Relaxed structures: P63mc CdBr2(0001) [4H polytype] on I-42d CuGaSe2(101)

8 cells of CdBr2(0001) on 3 of CuGaSe2(101), with [1-100] along [11-1]; the film is strained by −1.7% and −4.2% in the plane and +3.2% along its normal. The learned potential PET-MAD placed the film on the substrate, for up to three pairs of terminations. DFT then relaxed up to 6 Å on each side of the interface, with the rest of the substrate held and the rest of the film rigid, and the same atoms of each slab alone.

The interface (64 Br, 32 Cd, 30 Cu, 30 Ga and 60 Se atoms), relaxed in r2SCAN+rVV10:
216
Lattice="-2.7971 6.1885 0 -13.9858 -6.1885 0 0 0 64" pbc="T T F"
Se -15.368 -0.883 7.209
Se -9.774 -0.883 7.209
Se -4.179 -0.883 7.209
Se -12.672 -3.274 8.22
Se -9.874 2.914 8.22
Se -4.28 2.914 8.22
Ga -14.379 0.838 8.397
Ga -8.784 0.838 8.397
Ga -3.19 0.838 8.397
Ga -11.201 -1.532 8.994
Ga -5.606 -1.532 8.994
Ga -2.809 4.657 8.994
Se -12.502 0.423 9.773
Se -6.907 0.423 9.773
Se -1.313 0.423 9.773
Cu -13.873 -3.852 10.213
Cu -11.076 2.336 10.213
Cu -5.482 2.336 10.213
Se -15.382 -2.083 10.91
Se -9.787 -2.083 10.91
Se -6.99 4.105 10.91
Cu -14.018 -0.21 11.526
Cu -8.424 -0.21 11.526
Cu -2.829 -0.21 11.526
Se -12.592 -4.522 12.144
Se -9.795 1.666 12.144
Se -4.201 1.666 12.144
Ga -11.189 -2.662 12.785
Ga -8.392 3.527 12.785
Ga -2.797 3.527 12.785
Se -12.609 -0.798 13.409
Se -7.015 -0.798 13.409
Se -4.217 5.39 13.409
Ga -13.986 -5.124 14.033
Ga -11.189 1.065 14.033
Ga -5.594 1.065 14.033
Se -9.79 -3.251 14.676
Se -6.993 2.938 14.676
Se -1.399 2.938 14.676
Cu -13.986 -1.397 15.28
Cu -8.392 -1.397 15.28
Cu -5.594 4.791 15.28
Se -15.363 0.466 15.904
Se -9.768 0.466 15.904
Se -4.174 0.466 15.904
Cu -11.189 -3.859 16.528
Cu -8.392 2.329 16.528
Cu -2.797 2.329 16.528
Se -12.587 -2.006 17.133
Se -6.993 -2.006 17.133
Se -4.196 4.183 17.133
Ga -11.189 -0.133 17.776
Ga -5.594 -0.133 17.776
Ga -2.797 6.055 17.776
Se -12.609 1.73 18.399
Se -7.014 1.73 18.399
Se -1.42 1.73 18.399
Ga -13.986 -2.595 19.023
Ga -8.392 -2.595 19.023
Ga -5.594 3.593 19.023
Se -15.384 -0.722 19.666
Se -9.79 -0.722 19.666
Se -4.196 -0.722 19.666
Cu -13.986 1.131 20.271
Cu -8.392 1.131 20.271
Cu -2.797 1.131 20.271
Se -12.566 -3.194 20.895
Se -9.768 2.994 20.895
Se -4.174 2.994 20.895
Cu -11.189 -1.331 21.518
Cu -5.594 -1.331 21.518
Cu -2.797 4.858 21.518
Se -12.587 0.523 22.123
Se -6.993 0.523 22.123
Se -1.399 0.523 22.123
Ga -13.986 -3.793 22.766
Ga -11.189 2.396 22.766
Ga -5.594 2.396 22.766
Se -15.406 -1.93 23.39
Se -9.812 -1.93 23.39
Se -7.014 4.259 23.39
Ga -13.986 -0.066 24.013
Ga -8.392 -0.066 24.013
Ga -2.797 -0.066 24.013
Se -12.587 -4.382 24.657
Se -9.79 1.806 24.657
Se -4.196 1.806 24.657
Cu -11.189 -2.529 25.261
Cu -8.392 3.66 25.261
Cu -2.797 3.66 25.261
Se -12.566 -0.665 25.885
Se -6.971 -0.665 25.885
Se -4.174 5.523 25.885
Cu -13.982 -4.996 26.509
Cu -11.186 1.191 26.506
Cu -5.592 1.19 26.502
Se -9.779 -3.14 27.097
Se -6.981 3.045 27.094
Se -1.387 3.051 27.099
Ga -13.974 -1.281 27.759
Ga -8.379 -1.286 27.757
Ga -5.582 4.9 27.756
Se -9.77 0.622 28.348
Se -4.17 0.625 28.339
Se -12.558 -5.556 28.35
Ga -11.084 -3.723 29.066
Ga -8.288 2.446 29.057
Ga -2.699 2.452 29.059
Se -12.481 -1.775 29.629
Se -6.87 -1.783 29.616
Se -4.091 4.402 29.626
Cu -11.478 0.48 29.916
Cu -5.878 0.466 29.898
Cu -0.286 0.471 29.904
Cu -14.037 -3.111 30.589
Cu -8.423 -3.095 30.603
Cu -5.651 3.069 30.584
Se -10.154 -4.398 31.145
Se -7.371 1.743 31.132
Se -1.776 1.757 31.133
Br -10.732 -1.873 34.114
Br -7.204 -0.347 34.136
Br -10.351 2 34.093
Br -3.375 5.097 34.131
Br -14.169 -3.427 34.202
Br -13.881 0.383 34.207
Br -3.75 1.216 34.166
Br -6.855 3.571 34.189
Cd -9.779 -3.928 35.709
Cd -9.437 -0.061 35.715
Cd -2.449 3.048 35.744
Cd -13.28 -5.497 35.82
Cd -6.291 -2.379 35.773
Cd -12.908 -1.624 35.84
Cd -2.787 -0.828 35.803
Cd -5.942 1.484 35.784
Br -11.958 -3.673 37.412
Br -8.52 -2.114 37.355
Br -15.16 -1.363 37.425
Br -5.019 -0.564 37.414
Br -11.624 0.232 37.376
Br -1.519 0.994 37.398
Br -8.167 1.745 37.373
Br -4.644 3.303 37.404
Br -14.216 -3.359 40.59
Br -10.719 -1.811 40.59
Br -7.223 -0.264 40.59
Br -13.866 0.509 40.59
Br -3.727 1.283 40.59
Br -10.37 2.056 40.59
Br -6.873 3.603 40.59
Br -3.377 5.151 40.59
Cd -12 -3.625 42.217
Cd -8.504 -2.078 42.217
Cd -15.147 -1.305 42.217
Cd -5.007 -0.531 42.217
Cd -11.651 0.242 42.217
Cd -1.511 1.016 42.217
Cd -8.154 1.79 42.217
Cd -4.658 3.337 42.217
Br -13.282 -5.437 43.849
Br -9.786 -3.89 43.849
Br -6.289 -2.342 43.849
Br -12.932 -1.569 43.849
Br -2.793 -0.795 43.849
Br -9.436 -0.022 43.849
Br -5.939 1.525 43.849
Br -2.443 3.072 43.849
Br -14.213 -3.381 47.097
Br -10.717 -1.834 47.097
Br -7.22 -0.287 47.097
Br -13.864 0.487 47.097
Br -3.724 1.26 47.097
Br -10.367 2.034 47.097
Br -6.871 3.581 47.097
Br -3.374 5.128 47.097
Cd -13.281 -5.435 48.725
Cd -9.785 -3.887 48.725
Cd -6.288 -2.34 48.725
Cd -12.932 -1.567 48.725
Cd -2.792 -0.793 48.725
Cd -9.435 -0.02 48.725
Cd -5.939 1.527 48.725
Cd -2.442 3.075 48.725
Br -11.999 -3.624 50.355
Br -8.502 -2.077 50.355
Br -15.146 -1.304 50.355
Br -5.006 -0.53 50.355
Br -11.649 0.243 50.355
Br -1.509 1.017 50.355
Br -8.153 1.79 50.355
Br -4.656 3.337 50.355
Br -14.217 -3.3 53.566
Br -10.72 -1.753 53.566
Br -7.224 -0.206 53.566
Br -13.867 0.567 53.566
Br -3.727 1.341 53.566
Br -10.371 2.114 53.566
Br -6.874 3.661 53.566
Br -3.378 5.209 53.566
Cd -12.003 -3.573 55.184
Cd -8.506 -2.026 55.184
Cd -15.15 -1.252 55.184
Cd -5.01 -0.479 55.184
Cd -11.653 0.295 55.184
Cd -1.514 1.068 55.184
Cd -8.157 1.842 55.184
Cd -4.66 3.389 55.184
Br -13.283 -5.388 56.812
Br -9.786 -3.841 56.812
Br -6.29 -2.293 56.812
Br -12.933 -1.52 56.812
Br -2.793 -0.746 56.812
Br -9.437 0.027 56.812
Br -5.94 1.574 56.812
Br -2.444 3.121 56.812

The strained slab of P63mc CdBr2(0001) [4H polytype] alone (64 Br and 32 Cd atoms), relaxed in r2SCAN+rVV10:
96
Lattice="-2.7971 6.1885 0 -13.9858 -6.1885 0 0 0 35.84" pbc="T T F"
Br -14.205 -3.443 6.6
Br -10.709 -1.896 6.6
Br -7.215 -0.35 6.6
Br -13.855 0.426 6.6
Br -3.718 1.199 6.599
Br -10.36 1.972 6.599
Br -6.863 3.518 6.6
Br -3.365 5.066 6.598
Cd -13.272 -5.495 8.225
Cd -9.775 -3.948 8.225
Cd -6.28 -2.401 8.225
Cd -12.923 -1.627 8.224
Cd -2.783 -0.854 8.221
Cd -9.427 -0.08 8.223
Cd -5.93 1.466 8.226
Cd -2.433 3.013 8.223
Br -11.992 -3.681 9.84
Br -8.495 -2.131 9.842
Br -15.137 -1.359 9.841
Br -4.997 -0.584 9.841
Br -11.642 0.188 9.841
Br -1.502 0.961 9.84
Br -8.147 1.736 9.841
Br -4.649 3.284 9.84
Br -14.224 -3.361 13.02
Br -10.728 -1.814 13.02
Br -7.231 -0.267 13.02
Br -13.875 0.507 13.02
Br -3.735 1.28 13.02
Br -10.378 2.054 13.02
Br -6.882 3.601 13.02
Br -3.385 5.148 13.02
Cd -12.009 -3.628 14.647
Cd -8.512 -2.08 14.647
Cd -15.155 -1.307 14.647
Cd -5.016 -0.533 14.647
Cd -11.659 0.24 14.647
Cd -1.519 1.014 14.647
Cd -8.162 1.787 14.647
Cd -4.666 3.334 14.647
Br -13.29 -5.439 16.278
Br -9.794 -3.892 16.278
Br -6.297 -2.345 16.278
Br -12.941 -1.571 16.278
Br -2.801 -0.798 16.278
Br -9.444 -0.024 16.278
Br -5.948 1.523 16.278
Br -2.451 3.07 16.278
Br -14.222 -3.384 19.527
Br -10.725 -1.837 19.527
Br -7.229 -0.289 19.527
Br -13.872 0.484 19.527
Br -3.732 1.258 19.527
Br -10.376 2.031 19.527
Br -6.879 3.578 19.527
Br -3.383 5.125 19.527
Cd -13.29 -5.437 21.155
Cd -9.793 -3.89 21.155
Cd -6.297 -2.343 21.155
Cd -12.94 -1.569 21.155
Cd -2.8 -0.795 21.155
Cd -9.444 -0.022 21.155
Cd -5.947 1.525 21.155
Cd -2.451 3.072 21.155
Br -12.007 -3.627 22.785
Br -8.511 -2.08 22.785
Br -15.154 -1.306 22.785
Br -5.014 -0.533 22.785
Br -11.657 0.241 22.785
Br -1.518 1.014 22.785
Br -8.161 1.788 22.785
Br -4.665 3.335 22.785
Br -14.225 -3.303 25.996
Br -10.729 -1.756 25.996
Br -7.232 -0.209 25.996
Br -13.876 0.565 25.996
Br -3.736 1.338 25.996
Br -10.379 2.112 25.996
Br -6.883 3.659 25.996
Br -3.386 5.206 25.996
Cd -12.011 -3.575 27.614
Cd -8.515 -2.028 27.614
Cd -15.158 -1.255 27.614
Cd -5.018 -0.481 27.614
Cd -11.662 0.293 27.614
Cd -1.522 1.066 27.614
Cd -8.165 1.84 27.614
Cd -4.669 3.387 27.614
Br -13.291 -5.39 29.242
Br -9.795 -3.843 29.242
Br -6.298 -2.296 29.242
Br -12.942 -1.522 29.242
Br -2.802 -0.749 29.242
Br -9.445 0.025 29.242
Br -5.949 1.572 29.242
Br -2.452 3.119 29.242

The interface (64 Br, 32 Cd, 30 Cu, 30 Ga and 60 Se atoms), relaxed in r2SCAN+rVV10:
216
Lattice="-2.7971 6.1885 0 -13.9858 -6.1885 0 0 0 64" pbc="T T F"
Se -12.968 1.667 7.217
Se -7.374 1.667 7.217
Se -1.78 1.667 7.217
Cu -14.066 -5.806 7.907
Cu -11.269 0.382 7.907
Cu -5.675 0.382 7.907
Cu -14.308 -3.24 8.502
Cu -8.714 -3.24 8.502
Cu -5.917 2.949 8.502
Se -15.28 -0.962 8.8
Se -9.686 -0.962 8.8
Se -4.092 -0.962 8.8
Ga -13.901 1.01 9.308
Ga -8.307 1.01 9.308
Ga -2.712 1.01 9.308
Se -12.566 -3.348 10.053
Se -9.768 2.841 10.053
Se -4.174 2.84 10.053
Ga -11.184 -1.436 10.65
Ga -5.59 -1.436 10.65
Ga -2.793 4.752 10.65
Se -12.591 0.419 11.288
Se -6.996 0.419 11.288
Se -1.402 0.419 11.288
Cu -13.991 -3.923 11.892
Cu -11.194 2.265 11.892
Cu -5.6 2.265 11.892
Se -15.363 -2.063 12.515
Se -9.768 -2.063 12.515
Se -6.971 4.126 12.515
Cu -13.986 -0.2 13.139
Cu -8.392 -0.199 13.139
Cu -2.797 -0.199 13.139
Se -12.587 -4.535 13.744
Se -9.79 1.654 13.744
Se -4.196 1.654 13.744
Ga -11.189 -2.662 14.387
Ga -8.392 3.527 14.387
Ga -2.797 3.527 14.387
Se -12.609 -0.798 15.011
Se -7.015 -0.798 15.011
Se -4.217 5.39 15.011
Ga -13.986 -5.124 15.634
Ga -11.189 1.065 15.634
Ga -5.594 1.065 15.634
Se -9.79 -3.251 16.277
Se -6.993 2.938 16.277
Se -1.399 2.938 16.277
Cu -13.986 -1.397 16.882
Cu -8.392 -1.397 16.882
Cu -5.594 4.791 16.882
Se -15.363 0.466 17.506
Se -9.768 0.466 17.506
Se -4.174 0.466 17.506
Cu -11.189 -3.859 18.129
Cu -8.392 2.329 18.129
Cu -2.797 2.329 18.129
Se -12.587 -2.006 18.734
Se -6.993 -2.006 18.734
Se -4.196 4.183 18.734
Ga -11.189 -0.133 19.377
Ga -5.594 -0.133 19.377
Ga -2.797 6.055 19.377
Se -12.609 1.73 20.001
Se -7.014 1.73 20.001
Se -1.42 1.73 20.001
Ga -13.986 -2.595 20.625
Ga -8.392 -2.595 20.625
Ga -5.594 3.593 20.625
Se -15.384 -0.722 21.267
Se -9.79 -0.722 21.267
Se -4.196 -0.722 21.267
Cu -13.986 1.131 21.872
Cu -8.392 1.131 21.872
Cu -2.797 1.131 21.872
Se -12.566 -3.194 22.496
Se -9.768 2.994 22.496
Se -4.174 2.994 22.496
Cu -11.189 -1.331 23.12
Cu -5.594 -1.331 23.12
Cu -2.797 4.858 23.12
Se -12.587 0.523 23.724
Se -6.993 0.523 23.724
Se -1.399 0.523 23.724
Ga -13.986 -3.793 24.367
Ga -11.189 2.396 24.367
Ga -5.594 2.396 24.367
Se -15.406 -1.93 24.991
Se -9.812 -1.93 24.991
Se -7.014 4.259 24.991
Ga -13.986 -0.066 25.615
Ga -8.392 -0.066 25.615
Ga -2.797 -0.066 25.615
Se -12.584 -4.392 26.262
Se -9.786 1.799 26.262
Se -4.197 1.793 26.263
Cu -11.196 -2.525 26.88
Cu -8.395 3.665 26.888
Cu -2.807 3.66 26.877
Se -12.572 -0.652 27.485
Se -6.982 -0.649 27.486
Se -4.183 5.534 27.481
Cu -13.863 -5.086 28.189
Cu -11.073 1.116 28.189
Cu -5.477 1.113 28.198
Se -15.28 -3.175 28.615
Se -9.686 -3.159 28.628
Se -6.883 3.03 28.635
Ga -13.986 -1.217 29.385
Ga -8.401 -1.189 29.394
Ga -2.795 -1.188 29.395
Ga -11.569 -3.602 29.975
Ga -8.771 2.62 29.989
Ga -3.171 2.615 29.984
Se -15.457 0.517 30.173
Se -9.872 0.549 30.181
Se -4.268 0.546 30.188
Se -6.931 -1.807 31.14
Se -4.126 4.374 31.142
Se -12.566 -1.885 31.154
Br -12.002 -4.369 34.13
Br -15.184 -2.053 34.105
Br -1.545 0.287 34.126
Br -8.169 1.022 34.131
Br -8.567 -2.838 34.208
Br -5.008 -1.29 34.157
Br -11.653 -0.451 34.211
Br -4.692 2.542 34.181
Cd -12.959 -2.318 35.724
Cd -16.1 -0.002 35.722
Cd -9.454 -0.767 35.819
Cd -5.959 0.757 35.802
Cd -2.462 2.318 35.771
Cd -9.102 3.073 35.751
Cd -5.604 4.635 35.764
Cd -12.619 1.562 35.854
Br -14.222 -4.138 37.36
Br -10.776 -2.578 37.426
Br -7.23 -1.059 37.403
Br -13.912 -0.292 37.387
Br -3.726 0.491 37.406
Br -10.365 1.289 37.432
Br -6.897 2.82 37.395
Br -3.39 4.379 37.373
Br -12.012 -4.444 40.593
Br -8.516 -2.897 40.593
Br -15.159 -2.123 40.593
Br -5.02 -1.35 40.593
Br -11.663 -0.576 40.593
Br -1.523 0.198 40.593
Br -8.166 0.971 40.593
Br -4.67 2.518 40.593
Cd -14.228 -4.177 42.22
Cd -10.732 -2.63 42.22
Cd -7.235 -1.083 42.22
Cd -13.878 -0.309 42.22
Cd -3.739 0.464 42.22
Cd -10.382 1.238 42.22
Cd -6.886 2.785 42.22
Cd -3.389 4.332 42.22
Br -12.946 -2.366 43.851
Br -9.45 -0.818 43.851
Br -16.093 -0.045 43.851
Br -5.954 0.729 43.851
Br -12.597 1.502 43.851
Br -2.457 2.276 43.851
Br -9.1 3.049 43.851
Br -5.604 4.596 43.851
Br -12.015 -4.421 47.1
Br -8.518 -2.874 47.1
Br -15.162 -2.1 47.1
Br -5.022 -1.327 47.1
Br -11.665 -0.553 47.1
Br -1.526 0.22 47.1
Br -8.169 0.994 47.1
Br -4.672 2.541 47.1
Cd -12.947 -2.368 48.728
Cd -9.451 -0.821 48.728
Cd -16.094 -0.047 48.728
Cd -5.954 0.726 48.728
Cd -12.597 1.5 48.728
Cd -2.458 2.274 48.728
Cd -9.101 3.047 48.728
Cd -5.604 4.594 48.728
Br -14.23 -4.178 50.358
Br -10.733 -2.631 50.358
Br -7.237 -1.084 50.358
Br -13.88 -0.31 50.358
Br -3.74 0.464 50.358
Br -10.383 1.237 50.358
Br -6.887 2.784 50.358
Br -3.391 4.331 50.358
Br -12.012 -4.502 53.569
Br -8.515 -2.955 53.569
Br -15.158 -2.181 53.569
Br -5.019 -1.408 53.569
Br -11.662 -0.634 53.569
Br -1.522 0.14 53.569
Br -8.165 0.913 53.569
Br -4.669 2.46 53.569
Cd -14.225 -4.229 55.187
Cd -10.729 -2.682 55.187
Cd -7.233 -1.135 55.187
Cd -13.876 -0.362 55.187
Cd -3.736 0.412 55.187
Cd -10.379 1.186 55.187
Cd -6.883 2.733 55.187
Cd -3.386 4.28 55.187
Br -12.946 -2.415 56.815
Br -9.449 -0.868 56.815
Br -16.092 -0.094 56.815
Br -5.953 0.68 56.815
Br -12.596 1.453 56.815
Br -2.456 2.227 56.815
Br -9.1 3 56.815
Br -5.603 4.547 56.815
